K4SeS4 (P-43m)

This crystal was modelled from Rb4SeS4 (P-43m; itself a randomly generated crystal) by replacing Rb by K.

Method
VASP relaxed the cell in PBE, with PBE PAW potentials (S, K_sv, Se), a 450 eV cutoff, Gaussian smearing of 0.02 eV. That geometry also served for the hybrid HSE06@PBE (GPAW). A copy was also relaxed with the machine-learned potential MACE-MPA-0.

Computing times, on virtual CPUs of a shared server
Method | k-points | One run
PBE (VASP) | 4×4×4 | not given
r2SCAN+D3(BJ) (GPAW) | 4×4×4 | 3 min on 2 CPUs
HSE06@PBE (GPAW) | 2×2×2 | 62 s on 2 CPUs
MACE-MPA-0 | n/a | under 1 s on 1 CPU
One run is the wall time to compute the 9-atom cell from scratch, at fixed geometry with those k-points, plus any analysis of its bands, orbitals and charges, which differs between methods.

The formation energy's elemental references include the S8 molecule.

Structure
The crystal is cubic (P-43m). Its primitive cell in POSCAR format:
K4SeS4
1.0
4.6432 0 4.6432
4.6432 0 -4.6432
0 6.5664 0
S Se K
4 1 4
Direct
0.2866 0.7134 0.7134
0.7134 0.7134 0.2866
0.7134 0.2866 0.7134
0.2866 0.2866 0.2866
0.5 0.5 0.5
0.2191 0.7809 0.2191
0.7809 0.7809 0.7809
0.7809 0.2191 0.2191
0.2191 0.2191 0.7809

K has 6 S at 3.31 to 3.38 and 1 Se at 3.19 Å.

Stability
At 0 K, MACE-MPA-0 finds no imaginary vibration in a supercell of 72 atoms.

Properties
Property | Method and value
Band gap (eV) | PBE gives 1.40, HSE06@PBE gives 1.80
Formation energy (eV/atom) | PBE gives −0.680, MACE-MPA-0 gives −0.676
Volume per atom (Å³) | PBE gives 31.46, MACE-MPA-0 gives 31.82
Bulk modulus (GPa) | MACE-MPA-0 gives 17
Harmonic-mean electron mass (m_e) | PBE gives 1.471

In PBE the gap is direct; the valence edge is mainly S p; the conduction edge is mainly S p and Se p.